Relaxed structures: amorphous Al53Si40B7 oxynitride with 13% N

A learned potential made each cell by melting and quenching, and DFT then relaxed it at 0 K.

A cell of the glass, with its volume free (Al21B3N8O54Si15), relaxed in r2SCAN+rVV10:
101
Lattice="10.5197 0 0 0 10.5197 0 0 0 10.5197" pbc="T T T"
O 0.055 2.722 0.16
O 5.225 5.129 0.344
Si 1.628 2.706 0.384
O 3.421 6.844 0.455
N 2.232 4.249 0.849
O 8.115 3.068 0.942
Si 10.141 8.614 0.942
B 3.844 9.578 0.926
O 4.747 0.078 1.006
O 6.841 6.823 1.12
O 8.605 9.031 1.106
O 0.675 9.838 1.153
Si 6.198 2.923 1.449
O 1.893 1.63 1.594
Al 5.802 5.659 1.906
Si 3.259 7.224 2.016
O 6.815 1.43 2.139
O 4.686 2.922 2.085
Al 7.473 8.159 2.105
N 3.409 8.878 2.148
Si 0.868 0.539 2.237
Al 8.584 2.027 2.268
O 10.38 7.658 2.269
Si 5.667 0.209 2.35
Si 1.767 4.761 2.418
O 6.669 4.267 2.519
O 9.943 1.1 2.61
O 2.044 6.38 2.637
O 6.37 9.346 2.651
O 0.218 4.531 2.864
O 4.503 6.405 2.86
O 1.7 0.175 3.605
Al 4.003 2.552 3.639
O 2.717 4.075 3.606
N 4.668 0.653 3.664
N 8.1 7.346 3.722
Si 9.729 7.789 3.737
Al 3.301 9.921 3.661
O 8.372 2.82 3.902
Al 6.973 4.037 4.322
O 10.05 9.28 4.337
Al 10.034 5 4.367
O 5.62 2.905 4.719
O 6.139 5.661 4.67
Al 4.442 6.094 4.675
O 10.462 6.739 4.795
O 7.61 0.884 5.045
B 8.392 1.972 5.043
O 2.774 2.168 4.991
Al 5.852 1.132 5.054
Si 7.512 6.535 5.143
N 8.418 5.03 5.363
O 4.323 7.653 5.358
O 2.828 9.625 5.406
Al 2.21 3.802 5.465
Al 2.034 0.718 5.641
B 10.211 9.579 5.639
O 0.478 4.29 5.68
O 3.56 5.053 5.784
O 0.342 0.266 6.104
O 9.017 2.452 6.166
Si 3.186 8.282 6.287
O 5.242 0.367 6.43
O 7.158 7.397 6.436
O 1.952 7.29 6.487
Al 0.249 7.162 6.561
Al 9.528 4.259 6.827
N 9.959 8.777 6.794
O 2.594 1.011 7.321
O 2.3 3.5 7.307
Al 3.522 4.797 7.532
Al 8.561 1.885 7.83
O 10.076 6.051 7.789
O 3.63 8.714 7.799
Si 0.005 10.08 7.773
Si 5.817 0.54 7.93
Al 6.852 8.05 8.024
N 6.784 1.951 8.061
Si 3.225 2.304 8.212
O 6.604 9.716 8.327
O 9.425 0.514 8.379
O 9.281 3.42 8.392
N 4.466 3.525 8.413
O 1.283 9.8 8.643
Al 2.986 10.232 8.661
O 4.412 0.846 8.783
O 3.205 5.97 8.776
Si 6.056 3.214 8.962
O 6.949 4.586 9.039
O 5.547 7.247 9.003
O 7.991 7.127 9.089
Si 9.525 6.593 9.317
Al 3.833 7.62 9.303
O 2.39 2.111 9.607
Al 6.589 6.101 9.913
O 10.389 7.796 10.042
Al 9.24 3.69 10.198
O 3.44 9.217 10.162
O 9.449 5.391 10.343
O 5.884 2.588 10.445
Al 3.517 5.101 10.371

A cell of the glass, with its volume free (Al20B2N8O53Si16), relaxed in r2SCAN+rVV10:
99
Lattice="10.5803 0 0 0 10.5803 0 0 0 10.5803" pbc="T T T"
O 8.25 8.126 0.02
O 6.42 10.401 0.03
O 5.568 5.478 0.217
Si 0.283 2.854 0.332
Si 3.934 5.534 0.443
Si 3.394 2.679 0.654
O 9.16 5.788 0.794
N 1.725 2.222 1.03
Al 8.325 4.191 0.952
O 1.038 6.405 1.074
Si 8.543 7.267 1.314
O 2.186 8.868 1.531
Al 10.065 9.768 1.484
N 9.657 3.118 1.594
O 4.738 10.475 1.607
O 8.442 10.385 1.806
O 4.39 2.994 1.866
O 3.58 6.157 1.885
Al 6.602 10.552 1.888
O 7.021 1.739 2.076
Al 2.187 7.156 2.144
O 9.815 8.034 2.101
O 7.118 4.411 2.204
Al 8.802 1.484 2.408
O -0.001 0.656 2.472
Al 3.315 9.912 2.472
Si 1.369 1.608 2.614
Al 5.92 3.03 2.647
N 7.48 6.902 2.559
B 6.732 5.672 2.756
O 2.552 0.714 3.156
Si 10.075 3.652 3.271
O 0.939 2.941 3.472
O 9.968 5.235 3.542
O 5.683 5.515 3.547
O 6.496 9.613 3.469
Al 10.252 6.993 3.62
O 1.386 7.419 3.756
O 3.692 8.83 3.779
O 8.954 2.57 3.911
Al 7.452 8.165 3.943
O 5.703 2.571 4.249
O 9.171 8.056 4.628
Al 5.136 9.27 4.774
Al 5.251 6.216 5.051
O 3.469 6.369 5.106
O 6.145 7.765 5.094
Al 2.535 8.16 5.152
O 9.169 0.205 5.402
O 5.239 0.317 5.641
Al 8.801 1.885 5.637
Si 5.762 1.921 5.676
O 1.47 4.392 5.655
O 1.188 9.538 5.746
O 1.392 1.666 5.784
Al 9.889 9.302 5.782
Si 2.465 5.569 6.15
O 3.911 8.877 6.184
O 7.219 1.963 6.322
O 9.858 3.06 6.349
O 5.73 5.109 6.26
O 1.54 6.925 6.422
Si 0.867 3.073 6.458
O 4.635 2.669 6.601
Si 1.482 0.34 6.7
Al 4.338 10.341 7.115
Si 4.812 4.187 7.183
O 9.864 8.453 7.337
O 2.816 0.353 7.54
N 3.322 4.998 7.478
O 0.288 0.374 7.804
Al 0.709 7.519 7.852
O 1.372 3.098 7.995
O 5.023 7.603 8.252
O 7.239 8.448 8.274
O 5.446 0.072 8.429
B 6.363 7.384 8.397
O 5.499 3.938 8.619
O 6.941 6.199 8.709
O 2.096 8.273 8.664
Al 2.412 4.16 8.814
Al 8.982 8.152 8.939
Al 7 10.124 8.96
O 8.705 10.315 8.965
Si 3.695 7.943 9.113
N 10.305 6.793 9.167
Si 10.183 0.355 9.264
Si 6.412 4.871 9.524
O 10.097 1.853 9.896
O 7.638 3.981 10.012
O 3.352 6.627 9.956
N 3.767 9.353 10.002
O 0.449 4.321 10.161
O 4.04 1.503 10.284
Al 1.944 9.234 10.335
Si 4.762 0.052 10.406
N 3.222 4.125 10.399
N 0.273 9.873 10.397
Si 0.067 5.895 10.503

A cell of the glass, with its volume free (Al21B3N8O54Si15), relaxed in r2SCAN+rVV10:
101
Lattice="10.5141 0 0 0 10.5141 0 0 0 10.5141" pbc="T T T"
O 0.567 9.974 0.019
O 2.966 5.121 0.11
O 4.475 7.368 0.162
N 2.16 2.031 0.252
Si 7.844 7.511 0.301
O 3.897 10.013 0.265
Si 8.696 2.234 0.462
N 7.943 5.787 0.538
Si 1.78 6.11 0.693
Al 6.615 4.42 0.807
O 0.608 4.89 0.822
N 8.541 0.619 0.944
Si 6.999 10.414 0.925
N 6.964 8.675 1.247
B 2.899 2.073 1.463
Al 9.476 5.16 1.583
Al 10.04 10.077 1.625
O 9.211 3.224 1.664
N 5.771 0.504 1.941
O 3.741 3.038 1.879
Si 4.204 10.311 1.861
O 2.42 6.74 2.032
N 2.874 0.805 2.344
O 0.231 1.114 2.357
O 9.808 6.756 2.376
O 6.205 4.181 2.54
O 4.062 8.883 2.573
O 0.89 9.306 2.771
O 5.061 6.549 2.942
Si 3.674 7.342 2.886
Al 7.451 8.551 3.01
O 9.006 9.373 2.957
Al 9.378 2.092 3.079
Si 1.489 0.244 3.22
Al 4.815 3.208 3.201
O 9.103 4.84 3.426
B 9.147 6.352 3.549
Al 6.362 5.654 3.621
O 7.723 6.885 3.561
Al 6.432 0.772 3.66
O 7.899 1.594 3.736
O 1.365 4.7 4.171
O 6.611 9.588 4.189
O 5.013 1.704 4.257
Al 10.149 9.273 4.329
O 10.187 2.893 4.402
O 4.049 4.254 4.358
O 3.091 7.402 4.412
O 0.431 0.4 4.629
O 2.71 10.086 4.616
Si 10.282 4.597 4.669
O 9.846 6.293 4.884
Si 2.613 4.042 4.978
O 2.328 2.333 5.094
Al 3.637 1.05 5.178
O 6.718 5.21 5.257
Si 2.386 8.55 5.278
O 0.783 8.357 5.36
Al 0.573 1.894 5.552
O 8.92 8.761 5.577
Al 7.195 9.133 5.797
O 6.084 7.732 6.038
O 10.407 4.212 6.304
Si 6.924 6.296 6.399
Al 9.938 7.401 6.41
O 2.516 4.495 6.529
O 4.076 0.508 6.741
N 3.008 8.386 6.852
O 6.886 10.321 6.927
O 8.348 6.67 7.075
O 0.354 1.594 7.185
O 0.829 6.373 7.233
Si 1.081 4.762 7.269
Al 4.651 7.415 7.326
O 5.839 6.035 7.624
Si 3.574 9.822 7.664
O 0.245 8.482 8.113
O 7.953 1.975 8.275
Al 1.808 7.443 8.304
Al 7.387 0.266 8.436
Al 9.715 1.568 8.372
O 7.617 4.325 8.361
O 4.814 8.94 8.371
O 3.512 6.481 8.459
O 1.078 4.164 8.715
O 2.416 10.26 8.658
O 9.156 10.383 8.75
B 7.536 3.159 8.982
Al 6.935 5.786 9.044
Si 10.125 9.196 9.4
O 6.88 7.561 9.466
O 10.002 2.407 9.916
Si 4.13 5.997 9.933
O 6.457 10.318 9.857
O 5.505 5.083 10.035
O 1.449 7.179 10.048
Al 5.35 8.764 10.074
Al 1.094 3.394 10.243
Al 2.257 0.26 10.29
N 7.282 2.962 10.391
O 9.253 8.27 10.415

A cell of the glass, with its volume free (Al19B3N8O51Si15), relaxed in r2SCAN+rVV10:
96
Lattice="10.2712 0 0 0 10.2712 0 0 0 10.2712" pbc="T T T"
Al 3.016 0.776 0.28
O 0.469 9.126 0.283
O 5.361 4.118 0.445
O 7.621 5.656 0.471
O 3.046 2.503 0.568
O 0.515 5.485 0.634
Si 8.966 2.177 0.675
Al 7.201 7.47 0.797
O 3.154 5.251 0.934
O 8.695 0.654 0.952
Si 3.895 3.766 1.032
O 2.517 7.601 1.121
O 6.794 9.197 1.347
Si 5.396 10.058 1.379
Al 6.396 4.995 1.534
O 5.703 1.384 1.759
O 8.711 7.848 1.753
Al 1.233 8.828 1.797
O 2.416 0.017 1.918
Al 0.059 4.44 1.889
O 5.901 6.678 1.895
O 9.536 2.935 2.003
Al 8.43 9.71 2.145
Al 2.248 6.219 2.277
O 4.275 3.466 2.64
N 4.566 9.323 2.687
O 6.836 3.755 2.766
O 9.117 5.35 2.841
O 0.775 7.261 2.806
Si 5.625 2.578 2.851
O 1.518 4.641 2.959
Si 9.405 6.989 2.991
O 10.213 9.689 3.001
B 3.337 9.933 2.995
Al 5.043 7.628 3.135
O 7.795 0.138 3.623
O 3.551 6.627 3.634
Al 8.24 4.172 4.017
O 5.779 1.857 4.293
B 10.196 10.103 4.321
N 2.907 10.17 4.343
N 8.683 7.429 4.374
Si 1.504 4.124 4.534
O 0.367 1.219 4.627
Si 7.237 1.194 4.65
O 5.947 7.575 4.571
O 8.257 2.487 4.716
O 2.367 2.735 4.658
Si 2.009 1.193 4.904
O 10.198 3.93 4.896
O 7.343 5.241 5.045
Si 7.264 6.863 5.16
Si 3.436 6.346 5.318
O 2.269 5.209 5.405
O 10.034 9.482 5.484
Al 9.717 2.477 5.866
Al 9.354 7.955 5.953
O 7.087 0.534 6.127
O 4.721 5.85 6.13
N 2.788 7.678 6.148
Al 3.286 9.419 6.073
O 2.252 0.684 6.506
O 0.227 6.912 6.73
N 7.671 7.611 6.692
Al 5.685 0.903 7.208
O 5.491 2.63 7.212
O 4.603 9.746 7.203
N 0.942 2.788 7.315
Si 1.624 7.364 7.332
N 8.703 2.247 7.403
Al 8.155 0.574 7.747
Si 2.051 1.689 7.84
Al 5.01 5.764 7.839
B 4.429 3.091 7.915
O 1.578 8.779 8.124
O 3.539 2.062 8.267
O 4.166 4.336 8.329
O 6.799 5.585 8.25
Si 7.651 7.09 8.252
O 9.515 9.924 8.287
Si 9.883 2.936 8.365
O 6.624 0.186 8.526
O 9.397 4.515 8.674
O 1.739 6.338 8.696
O 4.349 7.111 8.871
Al 5.338 9.116 8.875
O 9.056 7.054 9.043
Si 0.591 9.65 9.075
O 1.725 0.677 9.165
Al 0.062 5.909 9.301
O 6.723 7.944 9.345
Al 7.687 4.489 9.39
O 10.191 2.342 9.849
Al 3.043 6.646 9.976
O 7.747 2.985 10.235
N 4.472 9.992 10.231

A cell of the glass, with its volume free (Al21B3N8O56Si16), relaxed in r2SCAN+rVV10:
104
Lattice="10.6676 0 0 0 10.6676 0 0 0 10.6676" pbc="T T T"
O 7.76 1.748 0.065
Al 8.905 8.656 0.08
O 5.769 10.652 0.23
Al 2.462 6.066 0.275
O 8.416 4.385 0.42
N 5.547 7.931 0.38
Si 6.334 1.519 0.674
O 5.949 5.274 0.939
O 9.944 7.471 0.957
Al 0.815 8.457 1.028
Si 1.157 2.7 1.095
O 10.224 3.086 1.143
Si 6.242 9.303 1.129
O 3.467 0.326 1.23
Si 5.205 6.646 1.46
O 3.633 6.364 1.557
N 7.862 9.242 1.55
O 1.066 1.268 1.818
O 2.004 3.729 1.984
Al 9.15 4.248 2.192
Si 2.189 0.23 2.283
N 6.141 1.562 2.33
O 1.443 9.494 2.298
O 1.246 7.073 2.404
O 8.341 5.855 2.602
Al 9.994 6.725 2.57
O 5.372 9.593 2.584
Al 4.637 0.565 2.753
O 5.993 7.032 2.881
O 10.561 5.019 2.978
O 8.243 3.12 3.146
Si 8.368 9.525 3.101
O 8.572 0.467 3.387
Si 7.475 1.738 3.393
O 9.725 8.535 3.354
Al 1.407 4.256 3.55
Si 2.386 7.071 3.611
N 3.08 0.655 3.659
Al 7.04 5.813 3.819
O 3.715 7.952 3.842
Al 5.437 8.36 3.979
N 2.64 5.466 4.15
O 7.274 9.049 4.244
O 5.513 5.065 4.347
O 1.245 2.826 4.743
Al 0.2 9.004 4.668
O 6.723 1.725 4.819
Al 1.933 1.147 4.925
O 1.415 7.738 4.892
Si 4.047 5.118 5.006
O 0.567 0.021 5.143
O 8.08 6.114 5.225
O 10.327 4.728 5.678
O 3.825 3.706 5.791
O 5.955 7.913 5.759
O 9.558 9.035 5.862
Al 7.708 8.906 6.006
Al 0.359 3.294 6.224
O 3.973 6.399 6.205
Si 6.652 1.159 6.325
Si 9.073 5.481 6.322
Al 9.839 0.055 6.447
Al 2.505 7.626 6.405
O 7.93 0.105 6.461
O 2.797 1.373 6.498
O 3.128 9.191 6.471
O 5.363 0.261 6.569
O 10.167 1.875 6.811
Si 5.463 6.808 6.872
Si 3.145 2.902 6.987
O 6.05 5.303 6.965
O 6.627 2.505 7.234
Al 3.774 10.568 7.19
O 8.389 4.371 7.308
O 9.725 6.536 7.386
O 1.676 3.583 7.471
O 7.888 8 7.495
Si 6.854 4.053 7.67
O 1.774 6.878 7.716
B 9.158 7.69 7.887
B 10.155 1.49 8.23
N 10.272 0.073 8.275
O 3.965 2.929 8.325
O 5.411 7.48 8.351
O 3.575 0.024 8.873
N 9.975 8.273 8.933
O 9.942 2.499 9.081
Al 0.768 7.029 9.069
B 10.307 9.691 9.227
Al 1.873 4.043 9.252
N 6.417 4.152 9.292
Si 6.468 7.802 9.561
Al 4.707 3.702 9.69
O 7.522 6.553 9.848
O 7.43 9.072 9.754
O 0.964 5.403 9.927
O 3.385 4.84 9.954
Al 4.108 0.611 10.31
O 1.754 2.626 10.268
Al 9.074 2.817 10.504
Si 7.109 5.113 10.46
O 1.814 7.678 10.458
O 4.976 2.204 10.63
O 10.464 9.789 10.637

A cell of the glass, with its volume free (Al20B2N8O53Si16), relaxed in r2SCAN+rVV10:
99
Lattice="10.6744 0 0 0 10.6744 0 0 0 10.6744" pbc="T T T"
B 0.772 6.327 0.112
O 6.718 0.108 0.221
O 4.785 1.857 0.191
B 6.611 4.567 0.288
N 2.225 5.97 0.298
O 9.093 3.449 0.417
O 7.367 5.764 0.471
Si 0.552 10.668 0.632
O 2.233 0.083 0.685
O 8.117 8.372 0.842
O 0.069 9.13 0.763
O 4.523 6.856 0.935
Al 6.433 7.281 0.886
O 1.173 3.126 0.95
Al 8.988 5.026 1.064
N 10.367 6.213 1.067
O 3.484 3.973 1.412
O 6.087 4.052 1.412
Al 9.771 7.897 1.5
Al 4.802 2.784 1.611
O 10.655 0.799 1.916
Al 3.393 5.675 1.864
Si 3.175 0.279 2.004
O 4.657 10.346 2.017
Al 6.302 0.306 2.112
O 3.308 1.868 2.478
Al 2.041 3.219 2.47
O 6.151 1.989 2.589
O 6.253 7.738 2.577
O 8.246 4.785 2.785
O 1.911 5.067 2.864
O 4.537 5.721 3.208
O 8.895 7.389 3.236
O 0.972 7.658 3.225
O 2.14 10.381 3.186
Al 7.19 3.302 3.256
N 7.625 10.397 3.271
Al 0.673 0.724 3.475
Al 7.512 8.599 3.465
O 0.929 2.494 3.742
Si 1.015 6.124 3.712
Si 8.753 5.852 3.962
O 3.705 8.186 3.977
O 10.322 5.223 4.11
Al 5.198 7.421 4.081
Al 2.147 8.79 4.063
Si 8.565 0.637 4.327
N 8.501 2.409 4.369
O 10.084 0.169 4.488
O 6.043 3.891 4.513
Si 4.757 4.856 4.545
Al 10.459 3.22 4.904
O 6.6 8.251 4.947
O 3.426 4.155 5.1
O 1.781 6.236 5.137
N 7.969 5.817 5.393
O 5.215 6.11 5.475
O 1.535 9.566 5.457
O 1.152 3.777 6.014
Si 2.275 4.938 5.957
Al 7.634 7.457 6.132
O 8.193 0.519 6.187
Al 8.252 2.33 6.25
Al 6.545 5.09 6.385
O 8.83 8.625 6.424
O 9.87 2.763 6.616
Si 1.177 9.483 6.99
O 7.413 3.522 7.193
Si 8.951 10.006 7.21
O 0.997 7.924 7.346
N 5.134 4.243 7.394
O 10.423 5.514 7.413
O 10.524 10.348 7.374
N 2.427 5.506 7.547
O 6.742 6.745 7.526
Al 0.201 3.84 7.594
O 4.725 8.536 7.737
O 2.434 10.054 7.867
Si 0.926 6.461 7.955
Si 6.197 3.33 8.331
Si 3.879 4.906 8.311
Si 5.607 7.393 8.497
O 8.189 9.941 8.632
O 6.229 1.733 8.653
Si 3.663 9.409 8.652
N 4.517 6.269 9.118
O 0.681 3.545 9.253
O 4.607 10.509 9.294
O 3.448 3.771 9.356
O 0.547 6.734 9.506
O 6.549 4.079 9.712
O 3.09 8.428 9.836
Si 5.582 0.915 9.912
O 6.312 8.09 9.853
O 10.644 0.901 10.099
Al 7.606 9.381 10.145
Si 3.506 6.946 10.309
Al 2.161 4.006 10.452
Al 10.501 2.583 10.577
